Relaxed structures from a DFT study of an adlayer of (CH3)3CN on Si-terminated TaSi2(10-12)

They can include metastable forms and reference structures, such as a clean host or a free molecule. Learned potentials proposed many of the starting structures, and made any amorphous part.

A slab (C36H81N9Si80Ta36), relaxed in rev-vdW-DF2 with the first 60 atoms held:
242
Lattice="14.3049 0 0 -1.4219 14.2341 0 0 0 27.5" pbc="T T F"
Si 10.787 1.638 6
Si 6.519 2.264 6.038
Si -0.297 5.197 6
Si 9.74 5.822 6.038
Si 2.923 8.755 6
Si 12.961 9.381 6.038
Si 6.144 12.314 6
Si 1.877 12.939 6.038
Si 13.721 0.529 6.488
Si 2.636 4.087 6.488
Si 5.857 7.646 6.488
Si 9.078 11.204 6.488
Ta 8.317 0.564 6.88
Si 4.068 1.101 6.86
Ta 11.538 4.123 6.88
Si 7.289 4.66 6.86
Ta 0.454 7.681 6.88
Si 10.509 8.218 6.86
Ta 3.675 11.24 6.88
Si -0.575 11.777 6.86
Ta 0.257 3.004 7.31
Ta 3.478 6.563 7.31
Ta 6.698 10.121 7.31
Ta 9.919 13.68 7.31
Ta 1.67 0.107 7.74
Ta 4.891 3.665 7.74
Ta 8.112 7.224 7.74
Ta 11.332 10.782 7.74
Si 9.069 3.049 7.759
Si 12.289 6.607 7.759
Si 1.205 10.166 7.759
Si 4.426 13.724 7.759
Si 12.182 1.921 8.132
Si 1.098 5.48 8.132
Si 4.319 9.038 8.132
Si 7.539 12.597 8.132
Si 6.761 2.045 8.581
Si 2.493 2.671 8.62
Si 9.981 5.604 8.581
Si 5.714 6.229 8.62
Si 13.202 9.162 8.581
Si 8.935 9.788 8.62
Si 2.118 12.721 8.581
Si 12.156 13.346 8.62
Si 9.695 0.936 9.069
Si 12.915 4.494 9.069
Si 1.831 8.053 9.069
Si 5.052 11.611 9.069
Si 0.042 1.508 9.442
Si 3.263 5.067 9.442
Si 6.483 8.625 9.442
Si 9.704 12.184 9.442
Ta 4.291 0.971 9.461
Ta 7.512 4.53 9.461
Ta 10.733 8.088 9.461
Ta -0.351 11.647 9.461
Ta 10.536 3.411 9.891
Ta -0.548 6.97 9.891
Ta 2.672 10.528 9.891
Ta 5.893 14.087 9.891
Ta 11.917 0.547 10.346
Si 5.049 3.445 10.283
Ta 0.861 4.083 10.274
Si 8.274 7.029 10.337
Ta 4.094 7.654 10.309
Si 11.484 10.567 10.297
Ta 7.299 11.185 10.33
Si 0.397 14.13 10.27
Si 11.408 5.861 10.735
Si 0.339 9.402 10.696
Si 3.551 12.991 10.692
Si 8.119 2.301 10.768
Si 8.169 13.621 10.989
Si 4.931 10.204 11.121
Si 12.335 13.156 11.134
Si 2.71 2.476 11.235
Si 5.921 6.038 11.246
Si 1.692 6.631 11.178
Si 9.161 9.577 11.245
Si 12.761 3.114 11.294
Si 12.181 8.474 11.642
Si 1.1 11.974 11.611
Si 5.751 1.341 11.706
Si 8.886 4.902 11.678
Ta 0.317 1.433 11.957
Ta 3.512 4.938 11.996
Ta 6.715 8.549 12.068
Si 2.486 9.073 12.149
Ta 10.016 12.03 12.073
Si 10.275 2.068 12.167
Si 13.613 5.411 12.169
Si 5.715 12.723 12.247
Ta 3.36 0.23 12.277
Ta 6.531 3.809 12.345
Ta 12.979 10.941 12.343
Ta 9.83 7.302 12.45
Si 1.137 3.812 12.892
Si 4.343 7.629 12.913
Si 7.608 11.33 12.948
Si -0.408 13.417 12.925
Si 12.339 0.858 13.038
Ta 11.078 4.479 12.951
Ta 0.136 8.002 12.953
Ta 3.199 11.713 13.011
Si 4.241 2.679 13.156
Si 7.435 6.271 13.197
Si 10.682 9.692 13.219
Si 8.772 13.977 13.277
Ta 7.95 1.012 13.462
Si 4.961 9.975 13.51
Si 2.24 6.49 13.551
Si 12.239 6.976 13.571
Si 0.905 10.414 13.62
Si 8.658 3.635 13.793
N 11.375 11.246 13.796
Si 3.993 14.187 13.794
N 6.743 10.058 13.928
N 4.034 1.25 14.243
N 10.9 6.166 14.331
N 7.269 4.894 14.365
N 1.133 7.093 14.682
N 1.998 11.228 14.696
Si 12.214 2.78 14.756
H 4.519 5.074 14.764
H 12.691 13.474 14.914
H 1.384 0.609 15.114
H 9.052 9.871 15.071
H 9.534 12.351 15.127
H 5.618 2.92 15.158
H 5.292 6.607 15.183
C 11.57 11.664 15.245
H -0.568 12.033 15.197
N 8.08 0.953 15.291
H 1.929 2.864 15.33
H 13.346 5.559 15.269
H 9.438 8.087 15.253
H 1.153 13.508 15.281
H 0.437 4.49 15.383
H 8.461 6.618 15.379
C 6.915 10 15.449
C 5.162 5.569 15.505
H 6.95 7.853 15.467
C 12.8 12.525 15.467
C 3.381 1.263 15.614
H 3.805 9.552 15.634
H 6.242 12.072 15.558
H 10.691 13.603 15.563
C 2.252 0.248 15.683
H 3.587 3.422 15.684
C 6.48 4.841 15.661
H 2.247 8.755 15.71
H 12.541 9.8 15.678
C 10.433 12.546 15.712
C 10.543 6.358 15.797
C 9.281 7.174 15.832
H 5.34 8.526 15.771
C 2.839 2.655 15.913
C -0.079 5.325 15.881
H 12.012 7.945 15.947
C 8.361 10.21 15.854
C 6.172 3.401 15.972
H 9.633 4.4 16.024
H 2.579 5.203 16.01
C 0.86 6.516 16.028
C 6.412 8.665 15.96
H 8.541 11.264 16.04
H 7.071 2.805 16.117
H 10.812 9.804 16.106
C 11.725 10.408 16.095
C 2.193 10.884 16.139
H 5.038 10.887 16.082
C 6.101 11.119 16.092
H 7.829 13.095 16.089
H 10.451 0.179 16.184
C 2.867 9.515 16.198
H 3.797 12.35 16.176
N 12.53 2.438 16.284
H 5 0.039 16.353
H 0.138 10.184 16.393
H 11.338 4.476 16.48
C 10.394 5.028 16.499
H 4.652 5.575 16.476
H -0.422 8.22 16.528
H 12.841 12.796 16.535
C 2.158 5.993 16.642
C 11.601 7.14 16.563
H 1.94 0.1 16.728
C 8.463 0.766 16.682
C 4.41 0.9 16.673
H 9.903 2.396 16.734
H 2.893 6.803 16.747
C 8.153 13.965 16.663
H 8.586 9.674 16.786
H 10.225 12.396 16.78
H 5.097 1.715 16.857
H 5.568 3.385 16.888
H -0.43 4.972 16.859
H 12.413 6.491 16.884
H 9.01 7.436 16.865
C 0.867 10.822 16.904
C 3.042 11.934 16.854
H 2.595 2.741 16.981
C 7.128 5.392 16.954
H 7.161 6.48 16.994
C 0.316 7.569 17.002
H 6.567 8.602 17.049
H 0.444 11.824 17.026
H 0.615 1.6 17.108
H 8.125 4.992 17.136
H 11.978 10.666 17.136
H 6.411 11.251 17.142
H 5.401 13.62 17.143
H 3.091 9.217 17.236
H 2.41 12.752 17.206
C 9.059 2.027 17.33
H 1.128 8.192 17.384
H 12.99 0.054 17.523
H 8.325 2.828 17.474
H 0.514 3.323 17.521
H 11.16 7.593 17.466
C 7.341 0.24 17.593
H 3.917 0.652 17.626
H 10.123 5.194 17.555
H 1.967 5.564 17.64
C 12.932 2.227 17.654
H 3.547 11.5 17.731
H 8.425 13.641 17.68
H 6.612 1.019 17.834
C 0.152 2.324 17.784
H 6.486 5.067 17.787
H -0.15 7.078 17.869
H 1.039 10.407 17.909
H 11.45 0.696 18.147
C 12.536 0.826 18.156
H 9.44 1.757 18.328
H 12.608 4.287 18.357
H 6.371 14.14 18.54
H 11.206 3.216 18.59
C 12.302 3.263 18.613
H 0.466 2.099 18.816
H 12.893 0.685 19.189
H 12.636 3.057 19.642

A slab (C36H81N9Si80Ta36), relaxed in rev-vdW-DF2 with the first 60 atoms held:
242
Lattice="14.3049 0 0 -1.4219 14.2341 0 0 0 27.5" pbc="T T F"
Si 10.787 1.638 6
Si 6.519 2.264 6.038
Si -0.297 5.197 6
Si 9.74 5.822 6.038
Si 2.923 8.755 6
Si 12.961 9.381 6.038
Si 6.144 12.314 6
Si 1.877 12.939 6.038
Si 13.721 0.529 6.488
Si 2.636 4.087 6.488
Si 5.857 7.646 6.488
Si 9.078 11.204 6.488
Ta 8.317 0.564 6.88
Si 4.068 1.101 6.86
Ta 11.538 4.123 6.88
Si 7.289 4.66 6.86
Ta 0.454 7.681 6.88
Si 10.509 8.218 6.86
Ta 3.675 11.24 6.88
Si -0.575 11.777 6.86
Ta 0.257 3.004 7.31
Ta 3.478 6.563 7.31
Ta 6.698 10.121 7.31
Ta 9.919 13.68 7.31
Ta 1.67 0.107 7.74
Ta 4.891 3.665 7.74
Ta 8.112 7.224 7.74
Ta 11.332 10.782 7.74
Si 9.069 3.049 7.759
Si 12.289 6.607 7.759
Si 1.205 10.166 7.759
Si 4.426 13.724 7.759
Si 12.182 1.921 8.132
Si 1.098 5.48 8.132
Si 4.319 9.038 8.132
Si 7.539 12.597 8.132
Si 6.761 2.045 8.581
Si 2.493 2.671 8.62
Si 9.981 5.604 8.581
Si 5.714 6.229 8.62
Si 13.202 9.162 8.581
Si 8.935 9.788 8.62
Si 2.118 12.721 8.581
Si 12.156 13.346 8.62
Si 9.695 0.936 9.069
Si 12.915 4.494 9.069
Si 1.831 8.053 9.069
Si 5.052 11.611 9.069
Si 0.042 1.508 9.442
Si 3.263 5.067 9.442
Si 6.483 8.625 9.442
Si 9.704 12.184 9.442
Ta 4.291 0.971 9.461
Ta 7.512 4.53 9.461
Ta 10.733 8.088 9.461
Ta -0.351 11.647 9.461
Ta 10.536 3.411 9.891
Ta -0.548 6.97 9.891
Ta 2.672 10.528 9.891
Ta 5.893 14.087 9.891
Si 5.051 3.449 10.307
Ta 0.862 4.086 10.28
Si 8.277 7.007 10.315
Ta 4.087 7.649 10.306
Si 11.503 10.555 10.309
Ta 7.298 11.154 10.281
Si 0.372 14.12 10.333
Ta 11.932 0.519 10.368
Si 8.103 2.313 10.708
Si 11.397 5.868 10.733
Si 0.323 9.421 10.71
Si 3.508 12.98 10.679
Si 8.106 13.62 11.038
Si 4.926 10.194 11.131
Si 2.729 2.503 11.185
Si 12.796 3.121 11.22
Si 5.921 6.04 11.165
Si 1.714 6.649 11.193
Si 9.139 9.529 11.168
Si 12.359 13.152 11.309
Si 8.915 4.872 11.65
Si 5.762 1.315 11.656
Si 12.148 8.455 11.656
Si 0.945 12.019 11.79
Ta 0.373 1.414 12.033
Si 10.219 2.057 12.043
Ta 6.735 8.553 12.018
Ta 9.939 11.982 11.96
Ta 3.588 4.972 12.095
Si 2.511 9.046 12.137
Si 13.591 5.474 12.187
Si 5.703 12.633 12.189
Ta 3.3 0.249 12.409
Ta 6.519 3.842 12.392
Ta 9.8 7.284 12.437
Ta 12.907 10.875 12.538
Si 0.963 3.857 12.871
Si 4.364 7.518 12.945
Ta 0.11 7.996 12.932
Si 7.6 11.314 12.906
Ta 11.084 4.386 12.972
Ta 3.219 11.611 12.952
Si 4.252 2.524 13.104
Si 7.407 6.279 13.059
Si 10.557 9.711 13.091
Si 9.117 14.144 13.145
Ta 7.977 0.851 13.176
Si 12.378 1.625 13.171
Si -0.637 13.273 13.392
Si 4.989 9.851 13.525
Si 8.754 3.368 13.588
Si 1.81 6.062 13.571
Si 12.196 6.972 13.618
Si 4.109 13.971 13.584
Si 0.958 10.323 13.681
N 1.567 0.57 13.77
N 4.804 3.997 13.853
N 6.794 10.002 13.888
N 10.787 6.201 14.307
N 13.013 12.105 14.447
N 1.147 7.115 14.717
N 2.091 11.18 14.674
H 10.329 12.206 14.665
H 2.932 2.687 14.831
N 8.048 0.716 15.003
H 9.282 10.003 15.019
H 1.239 3.125 15.12
C 1.606 1.013 15.21
Si 11.673 3.041 15.157
H 8.345 5.87 15.204
H 6.038 6.048 15.153
H 11.41 10.056 15.157
H 13.557 5.348 15.341
H 9.355 8.185 15.283
H 10.905 13.74 15.341
H 13.947 1.837 15.4
C 2.04 2.44 15.412
C 4.902 4.223 15.351
H 7.01 4.574 15.426
H 7.411 7.771 15.355
C 7.116 9.93 15.39
H 5.951 2.353 15.523
H 8.537 11.524 15.492
C 10.846 12.659 15.524
H 13.968 0.092 15.619
H 3.611 0.312 15.553
H 2.739 4.596 15.572
H 3.781 6.027 15.567
H 3.873 9.391 15.576
H 6.221 11.883 15.636
C 6.089 5.091 15.694
C 8.517 10.442 15.666
C 12.203 11.989 15.713
H 0.975 13.28 15.7
C 0.217 1.003 15.811
C 10.337 6.349 15.76
H 13.156 7.977 15.794
H 5.775 8.277 15.812
H 4.154 12.242 15.842
C 2.598 0.101 15.923
H 9.215 4.504 15.946
C 3.708 4.98 15.893
H 10.994 8.384 15.93
C 6.844 8.524 15.91
H 2.258 8.816 15.882
H 0.785 4.691 15.951
C 9.06 5.588 15.985
C 10.068 7.811 16.019
C 11.929 10.525 16.002
H 4.281 2.226 16.095
C 5.15 2.884 16.054
C 0.022 5.458 16.12
C 0.672 6.834 16.104
C 2.431 10.948 16.108
C 6.215 10.902 16.136
C 3.003 9.539 16.23
H 12.857 9.976 16.165
H 5.194 10.534 16.188
H 7.639 2.885 16.337
H 10.278 0.38 16.435
C 8.145 0.77 16.435
H 0.219 8.887 16.44
H 0.291 10.785 16.438
H 10.228 12.503 16.42
H 2.264 2.602 16.478
C -0.305 7.931 16.491
C 3.398 12.019 16.6
H 7.843 13.146 16.551
H 5.97 0.565 16.684
H 9.359 2.552 16.655
N 11.839 2.602 16.678
H 11.642 4.865 16.714
H 8.785 10.257 16.717
H 6.097 5.306 16.776
C 11.34 5.909 16.814
H 12.218 6.548 16.816
H 2.766 7.054 16.843
H 2.874 12.953 16.818
H 0.287 1.159 16.894
C 8.333 2.231 16.869
H 11.297 10.433 16.899
H -0.598 13.144 16.916
C 7.945 14.188 16.875
H 2.578 0.264 17.014
H 3.736 4.959 16.992
H 8.628 5.844 16.965
H 9.664 7.957 17.033
H 7.111 8.457 16.977
C 1.191 11.02 17.01
C 12.83 12.518 17.044
H 5.474 13.321 17.009
C 6.899 0.173 17.114
H 5.478 3.059 17.091
H -0.428 5.258 17.093
C 1.769 6.835 17.222
H 6.579 11.032 17.169
H 3.294 9.313 17.268
H 1.066 12.02 17.433
H -0.674 7.8 17.521
H 3.892 11.694 17.529
H 12.077 13.097 17.587
H 1.801 5.861 17.731
H 13.111 11.679 17.692
H 10.853 6.018 17.797
H 8.15 2.348 17.947
H 1.268 10.316 17.853
H -0.193 3.155 17.953
H 1.541 7.593 17.985
H 8.037 14.203 17.973
H 11.652 0.312 18.053
C 12.034 2.473 18.108
H 6.916 0.412 18.189
H 13.362 0.742 18.282
C 12.334 1.02 18.534
H 10.393 3.878 18.526
C 13.228 3.328 18.583
H 12.981 4.398 18.567
H 10.003 2.177 18.879
C 10.795 2.932 18.911
H 12.223 0.926 19.626
H 13.479 3.059 19.621
H 11.081 3.075 19.964

A slab (C36H81N9Si80Ta36), relaxed in rev-vdW-DF2 with the first 60 atoms held:
242
Lattice="14.3049 0 0 -1.4219 14.2341 0 0 0 27.5" pbc="T T F"
Si 10.787 1.638 6
Si 6.519 2.264 6.038
Si -0.297 5.197 6
Si 9.74 5.822 6.038
Si 2.923 8.755 6
Si 12.961 9.381 6.038
Si 6.144 12.314 6
Si 1.877 12.939 6.038
Si 13.721 0.529 6.488
Si 2.636 4.087 6.488
Si 5.857 7.646 6.488
Si 9.078 11.204 6.488
Ta 8.317 0.564 6.88
Si 4.068 1.101 6.86
Ta 11.538 4.123 6.88
Si 7.289 4.66 6.86
Ta 0.454 7.681 6.88
Si 10.509 8.218 6.86
Ta 3.675 11.24 6.88
Si -0.575 11.777 6.86
Ta 0.257 3.004 7.31
Ta 3.478 6.563 7.31
Ta 6.698 10.121 7.31
Ta 9.919 13.68 7.31
Ta 1.67 0.107 7.74
Ta 4.891 3.665 7.74
Ta 8.112 7.224 7.74
Ta 11.332 10.782 7.74
Si 9.069 3.049 7.759
Si 12.289 6.607 7.759
Si 1.205 10.166 7.759
Si 4.426 13.724 7.759
Si 12.182 1.921 8.132
Si 1.098 5.48 8.132
Si 4.319 9.038 8.132
Si 7.539 12.597 8.132
Si 6.761 2.045 8.581
Si 2.493 2.671 8.62
Si 9.981 5.604 8.581
Si 5.714 6.229 8.62
Si 13.202 9.162 8.581
Si 8.935 9.788 8.62
Si 2.118 12.721 8.581
Si 12.156 13.346 8.62
Si 9.695 0.936 9.069
Si 12.915 4.494 9.069
Si 1.831 8.053 9.069
Si 5.052 11.611 9.069
Si 0.042 1.508 9.442
Si 3.263 5.067 9.442
Si 6.483 8.625 9.442
Si 9.704 12.184 9.442
Ta 4.291 0.971 9.461
Ta 7.512 4.53 9.461
Ta 10.733 8.088 9.461
Ta -0.351 11.647 9.461
Ta 10.536 3.411 9.891
Ta -0.548 6.97 9.891
Ta 2.672 10.528 9.891
Ta 5.893 14.087 9.891
Ta 11.937 0.539 10.294
Si 5.042 3.471 10.314
Ta 0.857 4.08 10.285
Si 8.277 7.011 10.348
Ta 4.107 7.652 10.284
Si 11.501 10.568 10.299
Ta 7.295 11.191 10.312
Si 0.381 14.133 10.31
Si 8.187 2.297 10.726
Si 11.415 5.874 10.728
Si 0.347 9.428 10.662
Si 3.508 12.985 10.703
Si 8.145 13.699 11.01
Si 4.94 10.183 11.114
Si 9.135 9.544 11.187
Si 12.362 13.128 11.226
Si 2.686 2.468 11.278
Si 12.769 3.101 11.262
Si 5.927 6.056 11.336
Si 1.709 6.633 11.254
Si 5.691 1.346 11.663
Si 8.9 4.917 11.674
Si 12.144 8.518 11.652
Si 0.99 12.026 11.746
Ta 0.273 1.401 12.011
Ta 3.512 4.951 12.009
Ta 6.744 8.534 12.048
Ta 9.933 12.07 11.977
Si 10.349 2.023 12.14
Si 2.519 9.043 12.099
Si 13.66 5.385 12.169
Si 5.681 12.691 12.181
Ta 3.345 0.23 12.353
Ta 6.607 3.807 12.362
Ta 9.844 7.323 12.447
Ta 12.968 10.937 12.502
Ta 0.127 8.04 12.809
Si 12.222 0.584 12.913
Si 1.185 3.866 12.947
Ta 11.09 4.499 12.914
Si 4.256 7.513 12.933
Si 7.604 11.324 12.882
Ta 3.22 11.664 13.012
Ta 7.932 1.069 13.075
Si 10.575 9.806 13.107
Si 4.299 2.698 13.166
Si 7.54 6.222 13.264
Si -0.547 13.424 13.264
Si 8.558 13.781 13.343
Si 12.328 6.934 13.466
Si 5.015 9.881 13.49
Si 1 10.257 13.693
Si 4.066 14.195 13.78
N 6.796 10.121 13.932
Si 8.736 3.481 14.045
N 4.138 1.276 14.266
N 10.97 6.281 14.294
N -1.172 12.118 14.26
N 7.317 4.807 14.402
Si 12.366 2.922 14.574
H 4.62 5.228 14.638
N 2.129 11.042 14.734
H 10.486 12.236 14.712
N 8.44 1.908 14.882
Si 1.289 6.986 14.892
H 5.427 6.745 15.067
H 9.188 9.787 15.112
H 1.527 0.65 15.157
H 2.043 2.892 15.267
H 11.543 10.08 15.264
H 11.189 13.753 15.34
H 5.619 3.017 15.39
C 5.224 5.722 15.411
C 7.08 10.195 15.438
H 8.809 11.49 15.436
H 1.299 13.567 15.37
H 9.12 7.652 15.518
H 7.23 8.072 15.541
H 4.27 9.883 15.519
H 6.669 12.311 15.513
C 11.084 12.672 15.523
C 3.514 1.333 15.637
C 12.452 12.013 15.588
H 8.242 13.637 15.605
C 2.402 0.321 15.734
H 10.865 0.76 15.678
H 3.644 3.522 15.697
C 6.505 4.953 15.687
C 8.553 10.46 15.699
C 10.901 6.471 15.8
C 2.931 2.714 15.891
H 10.579 8.594 15.85
H 13.183 9.96 15.884
H 5.259 11.345 15.927
H 9.398 4.949 15.956
H 12.735 7.653 16.036
H 3.101 8.642 15.979
H 5.628 8.643 16.001
C 12.258 10.54 15.958
C 6.341 11.398 16.029
C 9.972 0.318 16.137
N 12.411 2.581 16.139
H 12.98 5.885 16.146
C 10.042 7.679 16.11
C 6.695 8.868 16.069
H 5.689 14.215 16.072
C 8.824 1.319 16.231
C 6.113 3.588 16.183
C 3.487 9.636 16.241
C 2.417 10.71 16.17
H 11.045 4.398 16.311
H 4.615 5.79 16.323
H 3.671 12.467 16.279
C 10.341 5.224 16.433
C 12.291 6.71 16.39
N 1.624 6.769 16.424
H 5.065 0.086 16.521
H 6.98 3.015 16.502
H 7.824 6.521 16.507
H 0.868 9.209 16.5
H 10.548 12.529 16.474
H -1.258 13.812 16.619
H 0.411 1.466 16.685
H -0.05 12.522 16.729
C -1.117 12.733 16.717
H 2.106 0.232 16.783
C 7.647 0.551 16.843
C 4.5 0.989 16.757
H 0.486 3.22 16.783
C 7.236 5.667 16.841
H 8.775 10.318 16.769
H 2.635 2.778 16.943
H 10.268 2.759 16.948
C 1.199 10.17 16.917
H 0.371 10.873 16.907
C 2.918 11.957 16.893
H 5.202 1.789 16.953
H 5.432 3.706 17.039
H 11.852 10.452 16.979
H 6.98 8.847 17.132
H 6.588 11.498 17.099
H 2.102 12.659 17.09
C 9.281 2.383 17.229
H 9.789 7.721 17.183
H 3.948 9.596 17.235
H 8.821 14.225 17.151
H 6.944 1.217 17.346
C 0.154 2.322 17.312
H 8.581 3.22 17.303
H 7.899 4.993 17.392
H 12.578 0.238 17.547
C 12.949 2.397 17.464
H 10.162 5.385 17.508
H 12.205 6.773 17.485
H 3.172 4.837 17.649
H 6.481 6.034 17.554
H 6.603 14.08 17.599
H 3.942 0.805 17.688
H 1.436 4.448 17.715
H 12.759 12.431 17.686
C 1.862 6.562 17.836
H 3.936 7.287 17.79
H 12.96 4.529 17.923
H 3.375 11.69 17.859
H 1.47 9.998 17.97
C 2.213 5.099 18.116
C 12.46 1.123 18.181
H 9.351 1.93 18.23
H 0.678 2.239 18.279
C 12.611 3.594 18.377
H -0.212 6.214 18.411
C 3.029 7.399 18.401
H 0.251 7.935 18.397
H 11.408 1.208 18.479
H 2.777 8.461 18.468
H 11.531 3.675 18.557
C 0.595 6.92 18.637
H 13.056 0.975 19.095
H 2.294 4.924 19.2
H 13.114 3.469 19.349
H 3.253 7.042 19.418
H 0.805 6.867 19.717

A slab (C40H90N10Si80Ta36), relaxed in rev-vdW-DF2 with the first 60 atoms held:
256
Lattice="14.3049 0 0 -1.4219 14.2341 0 0 0 27.5" pbc="T T F"
Si 10.787 1.638 6
Si 6.519 2.264 6.038
Si -0.297 5.197 6
Si 9.74 5.822 6.038
Si 2.923 8.755 6
Si 12.961 9.381 6.038
Si 6.144 12.314 6
Si 1.877 12.939 6.038
Si 13.721 0.529 6.488
Si 2.636 4.087 6.488
Si 5.857 7.646 6.488
Si 9.078 11.204 6.488
Ta 8.317 0.564 6.88
Si 4.068 1.101 6.86
Ta 11.538 4.123 6.88
Si 7.289 4.66 6.86
Ta 0.454 7.681 6.88
Si 10.509 8.218 6.86
Ta 3.675 11.24 6.88
Si -0.575 11.777 6.86
Ta 0.257 3.004 7.31
Ta 3.478 6.563 7.31
Ta 6.698 10.121 7.31
Ta 9.919 13.68 7.31
Ta 1.67 0.107 7.74
Ta 4.891 3.665 7.74
Ta 8.112 7.224 7.74
Ta 11.332 10.782 7.74
Si 9.069 3.049 7.759
Si 12.289 6.607 7.759
Si 1.205 10.166 7.759
Si 4.426 13.724 7.759
Si 12.182 1.921 8.132
Si 1.098 5.48 8.132
Si 4.319 9.038 8.132
Si 7.539 12.597 8.132
Si 6.761 2.045 8.581
Si 2.493 2.671 8.62
Si 9.981 5.604 8.581
Si 5.714 6.229 8.62
Si 13.202 9.162 8.581
Si 8.935 9.788 8.62
Si 2.118 12.721 8.581
Si 12.156 13.346 8.62
Si 9.695 0.936 9.069
Si 12.915 4.494 9.069
Si 1.831 8.053 9.069
Si 5.052 11.611 9.069
Si 0.042 1.508 9.442
Si 3.263 5.067 9.442
Si 6.483 8.625 9.442
Si 9.704 12.184 9.442
Ta 4.291 0.971 9.461
Ta 7.512 4.53 9.461
Ta 10.733 8.088 9.461
Ta -0.351 11.647 9.461
Ta 10.536 3.411 9.891
Ta -0.548 6.97 9.891
Ta 2.672 10.528 9.891
Ta 5.893 14.087 9.891
Ta 11.951 0.521 10.272
Si 5.052 3.475 10.32
Ta 0.873 4.084 10.346
Si 8.271 7.03 10.337
Ta 4.074 7.654 10.274
Si 11.483 10.589 10.292
Ta 7.312 11.2 10.336
Si 0.411 14.142 10.333
Si 8.202 2.284 10.72
Si 11.396 5.892 10.669
Si 0.349 9.408 10.743
Si 3.538 13.004 10.693
Si 12.792 3.082 11.143
Si 2.657 2.423 11.188
Si 5.913 6.035 11.243
Si 9.103 9.539 11.193
Si 4.919 10.221 11.151
Si 1.678 6.684 11.348
Si 12.338 13.16 11.299
Si 8.129 13.784 11.292
Si 12.245 8.478 11.644
Si 1.026 12.062 11.643
Si 5.776 1.399 11.681
Si 8.834 4.977 11.697
Ta 0.246 1.402 12.042
Ta 3.482 4.949 11.978
Ta 6.683 8.547 12.033
Ta 9.946 12.069 11.977
Si 10.36 1.996 12.083
Si 13.601 5.421 12.093
Si 2.541 9.094 12.106
Si 5.739 12.581 12.107
Ta 13.051 10.9 12.329
Ta 3.418 0.227 12.427
Ta 9.874 7.335 12.426
Ta 6.566 3.854 12.492
Ta 11.123 4.59 12.835
Si 11.973 0.39 12.915
Si 4.228 7.474 12.878
Ta 3.219 11.692 12.882
Si 10.644 9.809 13.013
Ta 8.085 1.024 13.113
Si 4.131 2.701 13.051
Si 7.601 11.349 13.072
Si 1.144 4.248 13.16
Ta 0.239 8.263 13.231
Si -0.412 13.358 13.209
Si 7.335 6.327 13.273
Si 12.742 2.709 13.54
Si 12.383 6.922 13.469
Si 4.888 9.854 13.545
Si 4.487 14.033 13.492
Si 8.995 3.393 13.717
N 0.248 2.762 13.887
N 6.71 9.931 13.865
Si 0.861 10.829 13.961
N 10.932 6.352 14.224
N 3.017 13.501 14.239
N 6.712 5.043 14.303
H 10.921 12.022 14.332
N -0.66 11.945 14.363
H 3.968 4.928 14.543
H 8.946 8.97 14.724
Si 8.004 13.284 14.722
H 2.484 1.899 14.823
N 8.541 2.152 14.848
Si 1.18 6.117 14.927
N 0.774 9.319 14.884
H 11.464 13.582 14.932
H 5.197 2.963 15.015
H 11.699 10.037 15.027
H 0.496 0.246 15.148
H 4.444 6.498 15.22
H 6.903 7.422 15.217
C 11.373 12.53 15.197
C 7.004 9.608 15.326
C 0.497 2.417 15.359
H 10.976 2.415 15.437
C 4.481 5.417 15.388
H 3.314 9.228 15.391
H 8.931 10.615 15.44
C 8.503 9.605 15.506
H 13.223 0.967 15.581
C 1.983 2.499 15.599
H 2.354 3.531 15.556
C 5.892 4.904 15.568
H 8.877 5.451 15.576
H 5.365 8.21 15.623
C 12.676 11.871 15.57
C 0.004 1.038 15.721
C 10.798 6.429 15.717
C 6.455 8.264 15.748
C 2.989 13.622 15.741
H 5.865 0.975 15.809
H 4.17 1.518 15.82
C 5.763 3.425 15.836
H 8.816 7.205 15.764
H 2.843 7.566 15.82
H 10.711 8.575 15.827
C 12.337 10.426 15.831
H 3.909 11.659 15.803
H 1.094 12.598 15.768
H 10.78 0.711 15.899
H 6.729 2.924 15.858
H 11.478 4.381 15.864
H 13.223 9.801 15.857
H 2.427 0.106 15.986
H 12.352 7.9 15.986
H 6.453 11.617 15.996
H 10.65 12.446 16.01
H 5.013 13.008 16.048
H 12.899 3.099 16.08
H 12.729 5.613 16.119
C 9.345 6.304 16.077
C 2.792 8.609 16.136
C 4.859 0.759 16.185
C 10.545 1.738 16.188
H -0.133 4.352 16.172
C 11.295 7.757 16.246
H 5.206 10.353 16.241
N 8.338 12.844 16.245
C 1.581 13.447 16.238
C 9.041 2.053 16.256
C 13.959 3.294 16.274
H 3.902 5.19 16.288
C 11.679 5.354 16.322
C 1.377 9.177 16.261
C 6.28 10.575 16.253
C 4.005 12.635 16.288
H 2.331 11.1 16.393
H 7.937 0.176 16.523
N 1.512 5.703 16.456
H 8.77 9.176 16.478
H 2.244 2.079 16.576
H 9.721 4.071 16.657
H 0.203 0.882 16.789
H 5.213 3.248 16.77
H 0.017 7.512 16.759
H 6.676 8.152 16.817
H 11.79 10.331 16.778
C 6.386 5.557 16.899
H 7.412 5.903 16.89
C 1.601 10.515 16.942
C -1.197 12.454 16.949
H -0.525 13.3 16.914
C 8.985 3.369 17.035
H 7.998 3.827 17.02
H 0.678 11.077 17.032
C 8.157 1.103 17.056
H 11.036 1.952 17.148
H 3.333 8.703 17.088
H 9.24 6.195 17.167
H 5.748 6.404 17.171
C 0.397 8.445 17.179
H 4.884 0.809 17.287
H 7.213 1.605 17.304
H -0.161 3.005 17.318
H 11.207 7.788 17.345
H 6.628 10.417 17.282
H 1.567 13.314 17.331
H 11.552 5.287 17.415
H -0.448 9.099 17.426
H 10.199 11.148 17.422
H 3.931 12.521 17.382
H 12.194 12.783 17.462
H -0.76 11.688 17.599
H 3.271 3.879 17.67
H 6.288 4.827 17.715
C 8.589 12.648 17.673
H 10.442 13.853 17.652
C 1.748 5.473 17.88
H 8.621 10.456 17.853
H 6.386 12.874 17.943
H 8.637 0.854 18.005
H 1.636 3.272 18.029
H 3.74 6.403 17.966
H 1.995 10.344 17.957
C 9.289 11.305 18.01
H 9.243 3.156 18.085
H 0.891 8.222 18.128
C 2.344 4.08 18.222
H 10.474 0.469 18.347
C 9.538 13.729 18.262
H -0.279 4.791 18.391
C 2.78 6.459 18.494
H 2.449 7.497 18.483
C 7.275 12.649 18.537
H -0.059 6.532 18.624
C 0.435 5.56 18.706
H 7.119 11.669 19.011
H 9.565 11.31 19.075
H 2.583 4.058 19.296
H 7.336 13.39 19.346
H 9.842 13.422 19.274
H 2.954 6.177 19.543
H 0.669 5.387 19.768
